Relaxed point defects in GaAl31Sb38 (R3)

Each is one defect in a periodic cell, named by the atoms that it adds and removes. Nearby atoms may have rearranged, and its site needn't be the most stable one. Unless it was free, the lattice is the bulk crystal's, which may come from another functional.

One interstitial Ga atom (Al31Ga2Sb38, charge +1), relaxed in r2SCAN+rVV10:
71
Lattice="-7.5427 4.3548 10.5784 -7.5427 -4.3548 -10.5784 0 -8.7095 10.5784" pbc="T T T"
Ga -7.542 -4.337 -9.862
Sb -8.794 -6.522 -4.381
Sb -4.988 -4.334 -4.359
Sb -8.802 -2.127 -4.365
Al -6.273 -6.51 -3.502
Al -10.04 -4.327 -3.504
Al -6.269 -2.143 -3.509
Sb -6.283 -6.494 -0.839
Sb -10.03 -4.323 -0.843
Sb -6.281 -2.168 -0.847
Al -7.487 -8.728 -0.036
Al -11.289 -6.503 0.005
Al -3.757 -6.493 0.007
Ga -7.53 -4.323 0.014
Al -11.356 -2.152 -0.036
Al -3.736 -2.092 -0.043
Sb -7.523 -8.646 2.642
Sb -11.255 -2.17 2.64
Sb -3.779 -2.159 2.632
Sb -11.314 -6.477 2.664
Sb -3.76 -6.526 2.666
Sb -7.518 -4.328 2.659
Sb -7.487 0.029 2.662
Sb -8.57 -11.226 3.346
Sb -1.003 -1.74 3.311
Sb -12.973 0.022 3.353
Al -5.01 -8.698 3.579
Al -8.818 -6.478 3.58
Al -4.998 -4.351 3.572
Al -12.56 -4.301 3.584
Al -8.738 -2.125 3.578
Al -4.98 0.042 3.581
Sb -12.577 -8.675 6.239
Sb -4.991 -8.688 6.228
Sb -8.78 -6.488 6.224
Sb -1.237 -6.517 6.236
Sb -12.566 -4.347 6.234
Sb -5.018 -4.331 6.217
Sb -8.773 -2.16 6.222
Sb -5.018 0.044 6.23
Sb -8.764 2.22 6.239
Al -10.064 -8.641 7.079
Al -6.261 -6.51 7.088
Al -10.049 -4.318 7.1
Al -2.506 -4.347 7.08
Al -6.257 -2.143 7.091
Al -9.998 0.037 7.08
Al -2.481 -8.678 7.151
Al -13.826 -6.511 7.164
Al -6.265 2.221 7.161
Sb -10.052 -8.691 9.735
Sb -6.266 -6.505 9.743
Sb -2.484 -4.333 9.739
Sb -6.269 -2.151 9.744
Sb -10.041 0.037 9.736
Sb -2.352 -8.686 9.789
Sb -13.899 -6.648 9.808
Sb -10.048 -4.334 9.754
Sb -6.342 2.331 9.797
Al -3.722 -6.552 10.538
Al -11.364 -6.506 10.543
Al -7.491 0.08 10.539
Al -7.53 -8.683 10.58
Al -7.526 -4.324 10.601
Sb -11.258 -6.502 13.222
Sb -3.785 -6.473 13.217
Sb -7.521 -0.002 13.215
Sb -7.529 -4.324 13.258
Al -8.739 -6.525 14.178
Al -5.012 -4.276 14.176
Al -8.805 -2.149 14.171

One interstitial Ga atom (Al31Ga2Sb38, charge +3), relaxed in r2SCAN+rVV10:
71
Lattice="-7.5427 4.3548 10.5784 -7.5427 -4.3548 -10.5784 0 -8.7095 10.5784" pbc="T T T"
Sb -8.795 -6.518 -4.377
Sb -4.99 -4.337 -4.37
Sb -8.782 -2.131 -4.368
Al -6.266 -6.517 -3.51
Al -10.052 -4.316 -3.518
Al -6.249 -2.139 -3.513
Sb -10.021 -4.325 -0.856
Sb -6.284 -6.481 -0.849
Sb -6.287 -2.18 -0.849
Al -7.552 -8.643 0.026
Al -11.299 -6.481 0.023
Al -3.769 -6.508 0.029
Ga -7.534 -4.324 0.022
Al -3.773 -2.188 0.028
Al -11.257 -2.139 0.026
Sb -7.529 -8.598 2.687
Sb -11.31 -6.471 2.675
Sb -3.766 -6.522 2.68
Sb -7.524 -4.331 2.657
Sb -11.22 -2.19 2.686
Sb -3.823 -2.19 2.69
Sb -7.49 0.024 2.677
Sb -8.604 -11.147 3.369
Sb -1.064 -1.844 3.365
Sb -12.89 0.023 3.37
Al -5.003 -8.689 3.584
Al -8.828 -6.445 3.604
Al -5.033 -4.381 3.599
Al -12.564 -4.312 3.585
Al -8.707 -2.137 3.599
Al -4.993 0.049 3.581
Sb -5 -8.675 6.233
Sb -8.774 -6.48 6.24
Sb -12.547 -4.336 6.232
Sb -5.036 -4.331 6.234
Sb -8.764 -2.172 6.236
Sb -5.024 0.035 6.231
Sb -12.568 -8.669 6.26
Sb -1.238 -6.524 6.262
Sb -8.761 2.212 6.264
Al -2.492 -8.688 7.12
Al -10.049 -8.635 7.063
Al -13.814 -6.493 7.123
Al -6.265 -6.504 7.112
Al -2.526 -4.355 7.058
Al -10.039 -4.322 7.12
Al -6.262 -2.143 7.113
Al -9.991 0.018 7.062
Al -6.256 2.217 7.123
Sb -10.014 -8.699 9.72
Sb -2.498 -4.294 9.714
Sb -10.066 0.013 9.719
Sb -2.547 -8.683 9.803
Sb -13.79 -6.469 9.806
Sb -6.27 -6.507 9.76
Sb -10.04 -4.328 9.768
Sb -6.271 -2.155 9.76
Sb -6.252 2.172 9.808
Al -7.507 -8.689 10.603
Al -11.252 -6.527 10.608
Al -3.755 -6.447 10.601
Al -7.523 -4.324 10.621
Al -7.566 0.004 10.605
Sb -11.216 -6.485 13.272
Sb -3.811 -6.44 13.265
Sb -7.528 -4.328 13.273
Sb -7.542 -0.054 13.265
Al -8.703 -6.522 14.199
Al -5.032 -4.246 14.194
Al -8.826 -2.194 14.197
Ga -7.53 -4.318 20.826

One interstitial Ga atom (Al31Ga2Sb38, charge -1), relaxed in r2SCAN+rVV10:
71
Lattice="-7.5427 4.3548 10.5784 -7.5427 -4.3548 -10.5784 0 -8.7095 10.5784" pbc="T T T"
Ga -7.55 -4.371 -9.893
Sb -8.802 -6.546 -4.459
Sb -8.779 -2.163 -4.372
Sb -5.033 -4.321 -4.338
Al -10.048 -4.365 -3.551
Al -6.289 -6.533 -3.54
Al -6.287 -2.153 -3.456
Sb -6.3 -6.537 -0.872
Sb -10.046 -4.384 -0.893
Sb -6.299 -2.183 -0.8
Al -7.516 -8.756 -0.029
Al -11.299 -6.551 0.001
Al -3.775 -6.522 -0.009
Ga -7.555 -4.37 -0.003
Al -11.322 -2.233 0.035
Al -3.75 -2.125 -0.014
Al -7.579 0.007 0.026
Sb -7.492 -8.7 2.648
Sb -7.535 -4.434 2.642
Sb -11.376 -6.563 2.661
Sb -3.746 -6.494 2.651
Sb -11.251 -2.127 2.664
Sb -3.802 -2.147 2.65
Sb -7.542 -0.047 2.686
Sb -0.968 -1.736 3.205
Sb -8.237 -11.353 3.411
Al -8.87 -6.574 3.547
Al -12.481 -4.288 3.51
Al -5.016 -4.348 3.543
Al -8.789 -2.259 3.51
Al -5.011 0.111 3.52
Sb -13.268 0.236 3.452
Al -4.984 -8.679 3.55
Sb -12.618 -8.704 6.195
Sb -5.008 -8.715 6.212
Sb -1.256 -6.551 6.225
Sb -8.818 -6.532 6.194
Sb -12.584 -4.37 6.177
Sb -5.04 -4.362 6.196
Sb -8.786 -2.203 6.176
Sb -5.035 0.018 6.189
Sb -8.783 2.196 6.25
Al -10.099 -8.696 7.043
Al -10.022 -0.006 7.049
Al -13.834 -6.531 7.141
Al -6.297 -6.542 7.062
Al -2.517 -4.362 7.054
Al -10.077 -4.345 7.073
Al -6.278 -2.166 7.068
Al -2.507 -8.7 7.176
Al -6.269 2.19 7.168
Sb -10.088 -8.75 9.706
Sb -6.299 -6.549 9.715
Sb -10.077 -4.372 9.729
Sb -2.512 -4.388 9.719
Sb -6.286 -2.189 9.726
Sb -10.055 0.008 9.716
Sb -2.399 -8.686 9.822
Sb -13.907 -6.664 9.79
Sb -6.316 2.284 9.811
Al -7.505 0.044 10.545
Al -11.372 -6.556 10.554
Al -3.796 -6.562 10.63
Al -7.556 -4.366 10.58
Sb -11.314 -6.525 13.234
Sb -7.628 -4.378 13.238
Sb -7.486 -0.036 13.216
Sb -3.768 -6.446 13.264
Al -5.12 -4.385 14.11
Al -8.797 -6.596 14.177
Al -8.808 -2.16 14.153

One interstitial Ga atom (Al31Ga2Sb38, charge -3, atomic moments summing to 0.9 μB), relaxed in r2SCAN+rVV10:
71
Lattice="-7.5427 4.3548 10.5784 -7.5427 -4.3548 -10.5784 0 -8.7095 10.5784" pbc="T T T"
Ga -7.603 -4.475 -10.245
Sb -8.185 -5.493 -7.808
Sb -5.645 -3.996 -7.014
Sb -8.825 -6.598 -4.631
Sb -5.071 -4.409 -4.234
Sb -8.833 -2.261 -4.229
Al -6.425 -6.602 -3.52
Al -10.047 -4.539 -3.509
Al -6.301 -2.194 -3.433
Sb -6.3 -6.554 -0.862
Sb -10.074 -4.4 -0.851
Sb -6.304 -2.199 -0.782
Al -7.542 -8.736 0.004
Al -3.775 -6.513 0.018
Ga -7.571 -4.388 0.02
Al -7.579 -0.007 0.042
Al -11.337 -2.232 0.073
Al -3.781 -2.171 0.085
Sb -7.466 -8.562 2.634
Sb -11.364 -6.563 2.699
Sb -3.712 -6.438 2.675
Sb -7.553 -4.366 2.668
Sb -3.633 -2.159 2.712
Sb -11.346 -2.138 2.705
Sb -7.559 -0.027 2.696
Al -4.971 -8.599 3.509
Al -8.853 -6.502 3.545
Al -12.594 -4.329 3.502
Al -5.007 -4.268 3.511
Al -8.856 -2.212 3.493
Al -5 -0.017 3.482
Sb -8.215 -11.249 3.562
Sb -5.053 -8.755 6.173
Sb -12.622 -8.74 6.207
Sb -8.824 -6.559 6.205
Sb -1.281 -6.554 6.215
Sb -12.612 -4.397 6.191
Sb -5.027 -4.392 6.184
Sb -8.8 -2.216 6.163
Sb -5.028 -0.05 6.162
Sb -8.804 2.166 6.227
Al -10.105 -8.733 7.069
Al -2.543 -8.715 7.105
Al -13.862 -6.564 7.141
Al -6.29 -6.558 7.062
Al -10.095 -4.36 7.059
Al -2.487 -4.311 7.068
Al -6.286 -2.211 7.061
Al -10.041 -0.033 7.07
Al -6.27 2.115 7.105
Sb -10.098 -8.746 9.735
Sb -2.499 -8.733 9.745
Sb -6.289 -6.567 9.723
Sb -10.072 -4.356 9.713
Sb -2.527 -4.41 9.737
Sb -6.291 -2.211 9.723
Sb -10.043 0.008 9.732
Sb -6.304 2.171 9.74
Sb -13.9 -6.649 9.814
Al -11.345 -6.531 10.567
Al -7.547 -4.383 10.595
Al -3.769 -2.222 10.623
Al -7.514 -0.02 10.65
Al -3.783 -6.575 10.667
Sb -11.224 -6.38 13.205
Sb -3.743 -6.534 13.302
Sb -7.55 -4.358 13.256
Sb -7.579 0.11 13.283
Al -8.757 -6.54 14.15
Al -5.048 -4.418 14.118
Al -8.735 -2.112 14.12

One interstitial Ga atom (Al31Ga2Sb38, charge +2, atomic moments summing to 0.5 μB), loosely relaxed in r2SCAN+rVV10:
71
Lattice="-7.5427 4.3548 10.5784 -7.5427 -4.3548 -10.5784 0 -8.7095 10.5784" pbc="T T T"
Ga -7.527 -4.329 -10.152
Sb -8.795 -6.513 -4.403
Sb -4.992 -4.335 -4.384
Sb -8.788 -2.131 -4.387
Al -6.27 -6.512 -3.522
Al -10.047 -4.319 -3.527
Al -6.258 -2.14 -3.525
Sb -6.283 -6.483 -0.859
Sb -10.017 -4.331 -0.863
Sb -6.29 -2.175 -0.86
Al -7.506 -8.685 -0.011
Al -11.291 -6.495 0.006
Al -3.763 -6.497 0.01
Ga -7.529 -4.325 0.016
Al -11.31 -2.16 -0.013
Al -3.763 -2.126 -0.014
Sb -7.518 -8.615 2.661
Sb -11.314 -6.472 2.665
Sb -3.765 -6.525 2.667
Sb -7.525 -4.33 2.656
Sb -11.242 -2.191 2.658
Sb -3.812 -2.173 2.657
Sb -7.487 0.026 2.666
Sb -8.59 -11.175 3.333
Sb -1.042 -1.806 3.313
Sb -12.925 0.024 3.338
Al -5.001 -8.694 3.588
Al -8.826 -6.463 3.591
Al -5.017 -4.369 3.581
Al -12.568 -4.312 3.595
Al -8.727 -2.129 3.585
Al -4.988 0.052 3.587
Sb -4.98 -8.679 6.241
Sb -8.777 -6.485 6.23
Sb -1.238 -6.521 6.248
Sb -12.562 -4.354 6.247
Sb -5.026 -4.328 6.22
Sb -8.77 -2.165 6.226
Sb -5.029 0.054 6.241
Sb -12.572 -8.672 6.251
Sb -8.767 2.217 6.251
Al -10.054 -8.641 7.067
Al -6.262 -6.505 7.095
Al -10.044 -4.32 7.108
Al -2.514 -4.348 7.061
Al -6.26 -2.142 7.097
Al -9.998 0.028 7.068
Al -2.469 -8.681 7.158
Al -13.83 -6.518 7.163
Al -6.274 2.236 7.159
Sb -10.037 -8.701 9.727
Sb -6.269 -6.507 9.746
Sb -2.484 -4.314 9.721
Sb -6.267 -2.157 9.746
Sb -10.056 0.033 9.728
Sb -2.425 -8.684 9.822
Sb -13.853 -6.576 9.829
Sb -10.039 -4.326 9.758
Sb -6.305 2.266 9.823
Al -7.522 -8.686 10.585
Al -11.31 -6.509 10.565
Al -3.739 -6.506 10.559
Al -7.522 -4.326 10.611
Al -7.521 0.041 10.563
Sb -11.235 -6.49 13.238
Sb -3.801 -6.453 13.232
Sb -7.532 -0.038 13.233
Sb -7.528 -4.328 13.267
Al -8.723 -6.525 14.187
Al -5.021 -4.259 14.186
Al -8.819 -2.175 14.183

One interstitial Ga atom (Al31Ga2Sb38, charge -2, atomic moments summing to 0.4 μB), relaxed in r2SCAN+rVV10:
71
Lattice="-7.5427 4.3548 10.5784 -7.5427 -4.3548 -10.5784 0 -8.7095 10.5784" pbc="T T T"
Ga -7.598 -4.47 -10.09
Sb -8.829 -6.616 -4.569
Sb -5.071 -4.384 -4.302
Sb -8.814 -2.241 -4.317
Al -6.398 -6.578 -3.523
Al -10.026 -4.502 -3.521
Al -6.3 -2.183 -3.462
Sb -6.297 -6.545 -0.86
Sb -10.048 -4.392 -0.863
Sb -6.312 -2.188 -0.808
Al -7.524 -8.748 -0.003
Al -11.298 -6.557 0.041
Al -3.772 -6.512 0.006
Ga -7.551 -4.377 0.022
Al -11.32 -2.234 0.05
Al -3.775 -2.141 0
Al -7.582 0.001 0.037
Sb -3.748 -2.111 2.646
Sb -7.479 -8.646 2.652
Sb -11.355 -6.555 2.695
Sb -3.716 -6.45 2.668
Sb -7.498 -4.396 2.67
Sb -11.275 -2.125 2.681
Sb -7.562 -0.021 2.697
Sb -0.846 -1.487 2.803
Sb -8.233 -11.313 3.468
Al -4.973 -8.63 3.535
Al -12.507 -4.292 3.519
Al -8.805 -2.238 3.507
Al -5.024 0.072 3.529
Sb -13.238 0.294 3.483
Al -8.843 -6.539 3.555
Al -4.97 -4.294 3.563
Sb -12.622 -8.718 6.202
Sb -5.03 -8.736 6.197
Sb -8.816 -6.55 6.209
Sb -1.271 -6.533 6.244
Sb -12.6 -4.376 6.19
Sb -5.013 -4.38 6.219
Sb -8.791 -2.213 6.175
Sb -5.021 -0.026 6.194
Sb -8.799 2.176 6.239
Al -10.098 -8.731 7.044
Al -10.048 -0.026 7.048
Al -2.521 -8.701 7.129
Al -13.843 -6.542 7.143
Al -6.29 -6.549 7.074
Al -10.089 -4.357 7.069
Al -2.488 -4.319 7.129
Al -6.281 -2.196 7.068
Al -6.267 2.15 7.122
Sb -10.092 -8.749 9.711
Sb -6.298 -6.554 9.734
Sb -10.077 -4.363 9.728
Sb -6.278 -2.211 9.725
Sb -10.05 0.011 9.716
Sb -2.46 -8.702 9.769
Sb -13.908 -6.659 9.803
Sb -2.526 -4.409 9.781
Sb -6.297 2.221 9.757
Al -11.364 -6.546 10.55
Al -7.556 -4.368 10.601
Al -7.5 0.007 10.561
Al -3.8 -6.575 10.675
Sb -11.289 -6.462 13.215
Sb -7.485 0.045 13.211
Sb -3.772 -6.476 13.305
Sb -7.614 -4.326 13.261
Al -5.101 -4.382 14.119
Al -8.798 -6.554 14.165
Al -8.773 -2.084 14.167

One interstitial Al atom (Al32GaSb38, charge +1), relaxed in r2SCAN+rVV10:
71
Lattice="-7.5427 4.3548 10.5784 -7.5427 -4.3548 -10.5784 0 -8.7095 10.5784" pbc="T T T"
Sb -8.873 -2.066 -4.558
Sb -8.866 -6.456 -4.344
Sb -5.067 -4.273 -4.348
Al -6.313 -6.489 -3.548
Al -10.048 -4.157 -3.499
Al -6.459 -2.099 -3.517
Sb -6.328 -6.431 -0.887
Sb -6.327 -2.154 -0.852
Sb -10.083 -4.302 -0.838
Al -7.528 -8.649 -0.08
Al -11.324 -6.493 -0.001
Al -3.812 -6.48 -0.006
Ga -7.587 -4.29 0.031
Al -11.379 -2.117 0.006
Al -3.804 -2.117 -0.01
Al -7.706 -12.764 0.282
Sb -7.56 -8.824 2.566
Sb -3.783 -6.553 2.653
Sb -11.331 -6.528 2.657
Sb -7.56 -4.435 2.67
Sb -11.249 -2.193 2.664
Sb -3.854 -2.179 2.669
Sb -7.482 -0.022 2.679
Sb -8.352 -11.644 2.829
Sb -1.102 -1.864 3.394
Sb -12.906 0.044 3.389
Al -5.086 -8.7 3.559
Al -8.836 -6.633 3.566
Al -5.044 -4.397 3.57
Al -12.566 -4.334 3.56
Al -8.725 -2.192 3.587
Al -4.984 0.075 3.614
Sb -12.561 -8.692 6.24
Sb -5.091 -8.683 6.205
Sb -8.846 -6.525 6.216
Sb -1.281 -6.514 6.215
Sb -12.589 -4.316 6.198
Sb -5.073 -4.311 6.211
Sb -8.809 -2.149 6.228
Sb -8.798 2.221 6.233
Sb -5.056 0.104 6.28
Al -13.833 -6.51 7.038
Al -2.557 -4.335 7.047
Al -10.048 -8.714 7.145
Al -2.569 -8.683 7.051
Al -6.33 -6.49 7.067
Al -10.07 -4.328 7.079
Al -6.29 -2.104 7.092
Al -10.055 0.048 7.062
Al -6.325 2.281 7.219
Sb -2.542 -8.68 9.688
Sb -13.845 -6.494 9.679
Sb -6.345 -6.479 9.719
Sb -10.081 -4.305 9.74
Sb -2.532 -4.321 9.7
Sb -6.309 -2.114 9.747
Sb -10.088 0.05 9.728
Sb -10.085 -8.66 9.786
Sb -6.412 2.41 9.909
Al -3.821 -6.513 10.518
Al -7.556 -8.67 10.603
Al -11.354 -6.478 10.578
Al -7.566 -4.293 10.608
Al -7.555 0.101 10.569
Sb -3.654 -6.565 13.168
Sb -11.245 -6.466 13.249
Sb -7.547 -0.078 13.232
Sb -7.483 -4.386 13.264
Al -8.723 -6.563 14.17
Al -4.931 -4.383 14.165
Al -8.82 -2.234 14.155

One interstitial Al atom (Al32GaSb38, charge +3), loosely relaxed in r2SCAN+rVV10:
71
Lattice="-7.5427 4.3548 10.5784 -7.5427 -4.3548 -10.5784 0 -8.7095 10.5784" pbc="T T T"
Sb -8.777 -6.543 -4.441
Sb -4.97 -4.365 -4.43
Sb -8.764 -2.16 -4.433
Al -6.248 -6.545 -3.57
Al -10.033 -4.344 -3.58
Al -6.231 -2.168 -3.576
Sb -6.263 -6.503 -0.909
Sb -9.995 -4.358 -0.917
Sb -6.272 -2.204 -0.912
Al -7.527 -8.664 -0.032
Al -11.279 -6.509 -0.032
Ga -7.51 -4.349 -0.035
Al -11.234 -2.178 -0.03
Al -3.762 -2.211 -0.031
Sb -7.51 -8.62 2.63
Sb -3.747 -6.552 2.627
Sb -11.295 -6.504 2.623
Sb -7.509 -4.362 2.601
Sb -11.203 -2.227 2.632
Sb -3.811 -2.217 2.632
Sb -7.475 -0.007 2.622
Sb -8.59 -11.166 3.303
Sb -1.052 -1.879 3.299
Sb -12.864 -0.007 3.31
Al -4.985 -8.721 3.53
Al -5.017 -4.411 3.542
Al -12.548 -4.346 3.539
Al -8.691 -2.167 3.547
Al -4.977 0.023 3.528
Al -8.815 -6.472 3.555
Sb -12.553 -8.697 6.219
Sb -4.977 -8.706 6.179
Sb -1.218 -6.556 6.215
Sb -8.753 -6.51 6.19
Sb -12.528 -4.367 6.187
Sb -5.015 -4.358 6.178
Sb -8.745 -2.198 6.183
Sb -5.007 0.012 6.178
Sb -8.741 2.185 6.214
Al -10.03 -8.665 7.008
Al -2.504 -4.383 7.002
Al -9.972 -0.009 7.01
Al -2.472 -8.718 7.078
Al -13.797 -6.522 7.086
Al -6.242 -6.532 7.056
Al -10.017 -4.349 7.066
Al -6.241 -2.17 7.057
Al -6.239 2.19 7.084
Sb -10.001 -8.728 9.667
Sb -6.255 -6.532 9.704
Sb -10.018 -4.353 9.713
Sb -2.476 -4.322 9.66
Sb -6.25 -2.183 9.704
Sb -10.051 -0.014 9.668
Sb -2.522 -8.71 9.763
Sb -13.774 -6.502 9.771
Sb -6.233 2.144 9.771
Al -7.492 -8.714 10.546
Al -3.742 -6.476 10.542
Al -11.231 -6.549 10.552
Al -7.504 -4.351 10.566
Al -11.293 -2.183 10.554
Al -7.547 -0.031 10.551
Sb -11.194 -6.515 13.217
Sb -3.795 -6.467 13.207
Sb -7.507 -4.359 13.218
Sb -7.525 -0.088 13.213
Al -8.683 -6.551 14.149
Al -8.807 -2.228 14.15
Al -5.016 -4.276 14.15
Al -7.511 -4.35 20.86

One interstitial Al atom (Al32GaSb38, charge -1), relaxed in r2SCAN+rVV10:
71
Lattice="-7.5427 4.3548 10.5784 -7.5427 -4.3548 -10.5784 0 -8.7095 10.5784" pbc="T T T"
Sb -8.844 -6.626 -4.562
Sb -5.072 -4.398 -4.328
Sb -8.819 -2.236 -4.347
Al -6.424 -6.587 -3.515
Al -10.025 -4.508 -3.527
Al -6.302 -2.189 -3.489
Sb -6.303 -6.559 -0.85
Sb -10.059 -4.389 -0.866
Sb -6.333 -2.226 -0.831
Al -7.54 -8.758 0.021
Al -11.309 -6.55 0.039
Al -3.779 -6.523 0.009
Ga -7.571 -4.403 0.029
Al -3.798 -2.163 -0.03
Al -7.572 -0.02 0.021
Al -11.311 -2.239 0.082
Al -0.122 -0.217 0.341
Sb -3.7 -2.093 2.615
Sb -7.484 -8.622 2.678
Sb -11.359 -6.507 2.696
Sb -3.711 -6.444 2.666
Sb -7.491 -4.372 2.674
Sb -11.279 -2.104 2.721
Sb -7.52 -0.019 2.682
Sb -0.811 -1.423 2.789
Sb -8.211 -11.279 3.452
Al -4.965 -8.619 3.542
Al -8.788 -2.213 3.52
Al -4.986 0.078 3.533
Sb -13.212 0.313 3.474
Al -8.851 -6.496 3.58
Al -12.532 -4.27 3.563
Al -4.94 -4.271 3.555
Sb -12.621 -8.71 6.21
Sb -5.035 -8.735 6.195
Sb -8.819 -6.545 6.229
Sb -1.272 -6.519 6.241
Sb -12.621 -4.394 6.239
Sb -5.007 -4.379 6.211
Sb -8.794 -2.224 6.182
Sb -5.018 -0.041 6.192
Sb -8.792 2.172 6.237
Al -10.102 -8.727 7.048
Al -10.042 -0.032 7.032
Al -2.521 -8.698 7.091
Al -6.285 -6.542 7.072
Al -10.099 -4.36 7.086
Al -2.494 -4.315 7.149
Al -6.283 -2.207 7.067
Al -6.255 2.142 7.09
Al -13.869 -6.569 7.192
Sb -10.089 -8.767 9.719
Sb -2.521 -8.7 9.734
Sb -6.301 -6.564 9.733
Sb -10.088 -4.377 9.743
Sb -6.285 -2.231 9.721
Sb -10.063 -0.004 9.698
Sb -6.27 2.172 9.729
Sb -2.534 -4.408 9.798
Sb -13.935 -6.706 9.879
Al -7.512 -0.02 10.541
Al -11.363 -6.571 10.571
Al -7.564 -4.384 10.605
Al -3.814 -6.561 10.691
Sb -11.264 -6.459 13.238
Sb -7.496 0.098 13.191
Sb -3.738 -6.455 13.325
Sb -7.589 -4.309 13.265
Al -5.076 -4.346 14.128
Al -8.749 -6.548 14.168
Al -8.763 -2.049 14.161

One interstitial Al atom (Al32GaSb38, charge -3, atomic moments summing to 0.9 μB), relaxed in r2SCAN+rVV10:
71
Lattice="-7.5427 4.3548 10.5784 -7.5427 -4.3548 -10.5784 0 -8.7095 10.5784" pbc="T T T"
Sb -8.166 -5.459 -7.884
Sb -8.836 -6.617 -4.626
Sb -5.08 -4.42 -4.243
Sb -8.84 -2.275 -4.235
Al -6.438 -6.605 -3.517
Al -10.044 -4.553 -3.506
Al -6.309 -2.207 -3.438
Sb -6.298 -6.547 -0.86
Sb -10.072 -4.403 -0.849
Sb -6.304 -2.202 -0.785
Al -7.545 -8.725 0.006
Al -3.775 -6.509 0.023
Ga -7.571 -4.388 0.029
Al -7.577 -0.012 0.044
Al -11.314 -6.572 0.054
Al -11.325 -2.233 0.077
Al -3.785 -2.173 0.089
Al -0.063 -0.121 0.254
Sb -7.458 -8.56 2.633
Sb -11.366 -6.559 2.708
Sb -3.708 -6.43 2.68
Sb -7.547 -4.368 2.676
Sb -3.616 -2.152 2.715
Sb -11.339 -2.138 2.709
Sb -7.552 -0.03 2.698
Sb -8.201 -11.24 3.538
Al -4.965 -8.591 3.516
Al -12.596 -4.322 3.507
Al -4.998 -4.258 3.518
Al -8.849 -2.214 3.501
Al -4.994 -0.02 3.489
Sb -13.18 0.364 3.532
Al -8.855 -6.504 3.551
Sb -5.061 -8.761 6.177
Sb -12.621 -8.745 6.208
Sb -8.828 -6.569 6.209
Sb -1.285 -6.552 6.218
Sb -12.614 -4.397 6.195
Sb -5.028 -4.395 6.192
Sb -8.803 -2.218 6.17
Sb -5.028 -0.057 6.167
Sb -8.81 2.158 6.231
Al -10.103 -8.748 7.071
Al -2.548 -8.716 7.094
Al -13.863 -6.567 7.132
Al -6.294 -6.561 7.067
Al -10.096 -4.366 7.059
Al -2.49 -4.311 7.092
Al -6.289 -2.216 7.068
Al -10.056 -0.04 7.073
Al -6.271 2.109 7.095
Sb -10.096 -8.745 9.736
Sb -2.518 -8.727 9.736
Sb -6.295 -6.567 9.729
Sb -10.072 -4.35 9.713
Sb -6.292 -2.212 9.73
Sb -10.043 0.01 9.734
Sb -6.287 2.162 9.732
Sb -13.897 -6.638 9.81
Sb -2.534 -4.411 9.756
Al -11.339 -6.528 10.567
Al -7.551 -4.382 10.603
Al -3.793 -6.573 10.681
Al -7.514 -0.02 10.653
Sb -11.223 -6.373 13.203
Sb -3.74 -6.534 13.313
Sb -7.555 -4.355 13.264
Sb -7.579 0.132 13.284
Al -5.051 -4.417 14.119
Al -8.73 -2.094 14.122
Al -8.754 -6.545 14.154

One interstitial Al atom (Al32GaSb38, charge +2, atomic moments summing to 0.4 μB), loosely relaxed in r2SCAN+rVV10:
71
Lattice="-7.5427 4.3548 10.5784 -7.5427 -4.3548 -10.5784 0 -8.7095 10.5784" pbc="T T T"
Al -7.517 -4.369 -10.173
Sb -8.774 -6.535 -4.469
Sb -4.98 -4.364 -4.45
Sb -8.77 -2.161 -4.449
Al -6.255 -6.538 -3.579
Al -10.026 -4.348 -3.583
Al -6.242 -2.171 -3.583
Sb -6.262 -6.511 -0.916
Sb -9.996 -4.362 -0.918
Sb -6.271 -2.202 -0.918
Al -7.484 -8.711 -0.061
Al -11.288 -2.193 -0.066
Al -3.749 -2.157 -0.065
Al -11.271 -6.525 -0.046
Ga -7.507 -4.353 -0.038
Sb -7.497 -8.642 2.611
Sb -3.745 -6.554 2.616
Sb -11.295 -6.503 2.613
Sb -7.501 -4.36 2.603
Sb -11.221 -2.224 2.605
Sb -3.789 -2.196 2.605
Sb -7.471 -0.002 2.615
Sb -1.01 -1.818 3.223
Sb -8.567 -11.21 3.258
Sb -12.915 -0.01 3.257
Al -4.979 -8.725 3.54
Al -8.807 -6.491 3.541
Al -4.993 -4.394 3.531
Al -12.551 -4.344 3.544
Al -8.707 -2.16 3.535
Al -4.971 0.025 3.538
Sb -12.557 -8.699 6.204
Sb -4.96 -8.708 6.193
Sb -1.218 -6.55 6.201
Sb -8.758 -6.513 6.179
Sb -12.549 -4.384 6.197
Sb -5.006 -4.355 6.169
Sb -8.755 -2.191 6.175
Sb -5.011 0.029 6.192
Sb -8.746 2.189 6.205
Al -10.035 -8.672 7.01
Al -6.242 -6.532 7.043
Al -2.49 -4.37 7.004
Al -6.243 -2.168 7.043
Al -9.989 0.001 7.012
Al -2.449 -8.71 7.114
Al -13.812 -6.547 7.125
Al -10.028 -4.348 7.054
Al -6.255 2.208 7.116
Sb -10.019 -8.73 9.672
Sb -6.253 -6.536 9.694
Sb -10.022 -4.356 9.703
Sb -2.463 -4.343 9.667
Sb -6.248 -2.185 9.692
Sb -10.04 0.003 9.674
Sb -2.401 -8.713 9.78
Sb -13.843 -6.618 9.796
Sb -6.29 2.246 9.783
Al -7.505 -8.716 10.534
Al -11.292 -6.538 10.513
Al -3.724 -6.533 10.508
Al -11.288 -2.172 10.536
Al -7.503 0.009 10.508
Al -7.505 -4.353 10.557
Sb -11.214 -6.521 13.186
Sb -3.783 -6.48 13.18
Sb -7.509 -4.355 13.213
Sb -7.514 -0.066 13.176
Al -8.702 -6.552 14.14
Al -5.004 -4.287 14.138
Al -8.8 -2.203 14.136
